Relaxed crystal structures

PrRh6Ge4 (P-6m2), relaxed in r2SCAN:
{"group": "P-6m2", "cell": {"a": 7.166, "c": 3.871}, "sites": [["Pr", "1a", 0, 0, 0], ["Rh", "3j", 0.5331, 0.4669, 0], ["Rh", "3k", 0.2012, 0.7988, 0.5], ["Ge", "1c", "1/3", "2/3", 0], ["Ge", "3k", 0.8009, 0.1991, 0.5]]}

Rh4Ge5 (P-4c2), relaxed in r2SCAN:
{"group": "P-4c2", "cell": {"a": 5.6, "c": 18.364}, "sites": [["Rh", "2c", 0, 0, 0], ["Rh", "2a", 0, 0, 0.25], ["Rh", "4i", 0, 0.5, 0.9442], ["Rh", "4h", 0.5, 0.5, 0.1353], ["Rh", "4i", 0, 0.5, 0.1777], ["Ge", "4e", 0.3223, 0.3223, 0.25], ["Ge", "8j", 0.1963, 0.3406, 0.0556], ["Ge", "8j", 0.1469, 0.2248, 0.8553]]}

PrRh3Ge7 (R-3c), relaxed in r2SCAN:
{"group": "R-3c", "cell": {"a": 7.946, "c": 20.685}, "sites": [["Pr", "6b", 0, 0, 0], ["Rh", "18e", 0.3151, 0, 0.25], ["Ge", "6a", 0, 0, 0.25], ["Ge", "36f", 0.5411, 0.6788, 0.0308]]}

Pr2Rh3Ge5 (Ibam), relaxed in r2SCAN:
{"group": "Ibam", "cell": {"a": 10.124, "b": 12.066, "c": 6.066}, "sites": [["Pr", "8j", 0.2685, 0.3676, 0], ["Rh", "8j", 0.1069, 0.1401, 0], ["Rh", "4b", 0.5, 0, 0.25], ["Ge", "4a", 0, 0, 0.25], ["Ge", "8g", 0, 0.2758, 0.25], ["Ge", "8j", 0.3418, 0.1006, 0]]}

RhGe2 (Cmce), relaxed in r2SCAN:
{"group": "Cmce", "cell": {"a": 11.568, "b": 5.804, "c": 5.807}, "sites": [["Rh", "8d", 0.1185, 0, 0], ["Ge", "8f", 0, 0.1536, 0.3473], ["Ge", "8e", 0.25, 0.249, 0.25]]}

Rh17Ge22 (I-42d), relaxed in r2SCAN:
{"group": "I-42d", "cell": {"a": 5.626, "c": 78.718}, "sites": [["Rh", "4a", 0, 0, 0], ["Rh", "8c", 0, 0, 0.0574], ["Rh", "8c", 0, 0, 0.12], ["Rh", "8c", 0, 0, 0.174], ["Rh", "8c", 0, 0, 0.2373], ["Rh", "8c", 0, 0, 0.2932], ["Rh", "8c", 0, 0, 0.3524], ["Rh", "8c", 0, 0, 0.4136], ["Rh", "8c", 0, 0, 0.4683], ["Ge", "8d", 0.3515, 0.25, 0.125], ["Ge", "16e", 0.2747, 0.3506, 0.172], ["Ge", "16e", 0.1527, 0.2889, 0.2178], ["Ge", "16e", 0.2014, 0.1569, 0.2629], ["Ge", "16e", 0.3369, 0.1925, 0.3077], ["Ge", "16e", 0.3178, 0.3278, 0.3526]]}

PrRh3Ge7 (P4bm), relaxed in r2SCAN:
{"group": "P4bm", "cell": {"a": 6.08, "c": 10.55}, "sites": [["Pr", "2a", 0, 0, 0.49], ["Rh", "2a", 0, 0, 0.1275], ["Rh", "2a", 0, 0, 0.8671], ["Rh", "2b", 0.5, 0, 0.6171], ["Ge", "2b", 0.5, 0, 0.3929], ["Ge", "4c", 0.1506, 0.6506, -0.0119], ["Ge", "4c", 0.2489, 0.7489, 0.2454], ["Ge", "4c", 0.2502, 0.7502, 0.734]]}

PrRh3Ge7 (P-421m), relaxed in r2SCAN:
{"group": "P-42_1m", "cell": {"a": 5.987, "c": 10.857}, "sites": [["Pr", "2b", 0, 0, 0.5], ["Rh", "4d", 0, 0, 0.1273], ["Rh", "2c", 0, 0.5, 0.612], ["Ge", "2c", 0, 0.5, 0.3906], ["Ge", "4e", 0.1508, 0.6508, 0.0063], ["Ge", "4e", 0.2597, 0.7597, 0.2545], ["Ge", "4e", 0.2377, 0.7377, 0.7476]]}
